Relaxed crystal structures

ScSe (P63/mmc), relaxed in r2SCAN:
{"group": "P6_3/mmc", "cell": {"a": 3.808, "c": 6.577}, "sites": [["Sc", "2a", 0, 0, 0], ["Se", "2c", "1/3", "2/3", 0.25]]}

ScBi (P63/mmc), relaxed in r2SCAN:
{"group": "P6_3/mmc", "cell": {"a": 4.255, "c": 7.058}, "sites": [["Sc", "2a", 0, 0, 0], ["Bi", "2c", "1/3", "2/3", 0.25]]}

ScBi (Fm-3m), relaxed in r2SCAN:
{"group": "Fm-3m", "cell": {"a": 6.011}, "sites": [["Sc", "4a", 0, 0, 0], ["Bi", "4b", 0.5, 0.5, 0.5]]}

ScSe (P-6m2), relaxed in r2SCAN:
{"group": "P-6m2", "cell": {"a": 3.668, "c": 3.56}, "sites": [["Sc", "1a", 0, 0, 0], ["Se", "1d", "1/3", "2/3", 0.5]]}

ScBi2 (P4/nmm), relaxed in r2SCAN:
{"group": "P4/nmm", "origin": 1, "cell": {"a": 4.341, "c": 8.901}, "sites": [["Bi", "2a", 0, 0, 0], ["Sc", "2c", 0, 0.5, 0.2767], ["Bi", "2c", 0, 0.5, 0.6277]]}

ScSe (P63/mmc), relaxed in r2SCAN:
{"group": "P6_3/mmc", "cell": {"a": 3.82, "c": 12.897}, "sites": [["Sc", "4f", "1/3", "2/3", 0.6174], ["Se", "2a", 0, 0, 0], ["Se", "2c", "1/3", "2/3", 0.25]]}

Sc8Bi7Se (Fm-3m), relaxed in r2SCAN:
{"group": "Fm-3m", "cell": {"a": 11.899}, "sites": [["Se", "4a", 0, 0, 0], ["Bi", "4b", 0.5, 0.5, 0.5], ["Bi", "24d", 0, 0.25, 0.25], ["Sc", "24e", 0.2451, 0, 0], ["Sc", "8c", 0.25, 0.25, 0.25]]}

Sc2Se (P-3m1), relaxed in r2SCAN:
{"group": "P-3m1", "cell": {"a": 3.615, "c": 6.012}, "sites": [["Se", "1a", 0, 0, 0], ["Sc", "2d", "1/3", "2/3", 0.2882]]}
